Ac3LuO4Se2 (Cm)

Ac3LuO4Se2 was built from Ac2O2Se (P-3m1; itself a constructed crystal) by replacing 25% of the Ac by Lu in an ordered pattern.

The geometry is from r2SCAN (590 eV cutoff) under symmetry constraints. Single-point runs followed with the hybrid HSE06. Values from PBEsol follow a separate relaxation.

Computing times, on virtual CPUs of a shared Intel Xeon server
Method | k-points | One run
r2SCAN | 7×7×7 | 5.7 min on 8 CPUs
PBEsol | 7×7×7 | 5.4 min on 4 CPUs
r2SCAN+D3(BJ) | 7×7×7 | 9.3 min on 4 CPUs
HSE06 | 4×4×4 | 6.6 min on 4 CPUs
HSE12s | 4×4×4 | 4.3 min on 4 CPUs
One run is the wall time to compute the 10-atom cell from scratch, at fixed geometry with those k-points, plus any analysis of its bands, orbitals and charges, which differs between methods.

Spin-orbit coupling is left out of the properties listed below, though the crystal holds Ac.

data_Ac3LuO4Se2
_symmetry_space_group_name_H-M 'Cm'
_symmetry_Int_Tables_number 8
_cell_length_a 16.186
_cell_length_b 4.132
_cell_length_c 7.148
_cell_angle_alpha 90
_cell_angle_beta 116
_cell_angle_gamma 90
loop_
_atom_site_label
_atom_site_fract_x
_atom_site_fract_y
_atom_site_fract_z
O1 0.3058 0 0.9769
O2 0.8081 0 0.4729
O3 0.6846 0 0.9897
O4 0.1847 0 0.5448
Se1 0.0047 0 0.9912
Se2 0.5057 0 0.5174
Lu1 0.154 0 0.8168
Ac1 0.6389 0 0.3097
Ac2 0.8566 0 0.1889
Ac3 0.3569 0 0.6916

Band gap (eV): r2SCAN gives 2.52, HSE06 gives 3.07, PBEsol gives 2.07
Formation energy (eV/atom): r2SCAN gives −3.291, PBEsol gives −3.025
Volume per atom (Å³): r2SCAN gives 21.48, PBEsol gives 20.83
Mean static permittivity: r2SCAN gives 15.4, PBEsol gives 15.8
Bulk modulus (GPa): PBEsol gives 92

In r2SCAN the gap is indirect; the valence edge is mainly Se p.

At 0 K, r2SCAN finds no imaginary vibration at the zone centre. Its r2SCAN energy of mixing from Ac2O2Se and Lu2O2Se in the P-3m1 structure is +66 meV/atom.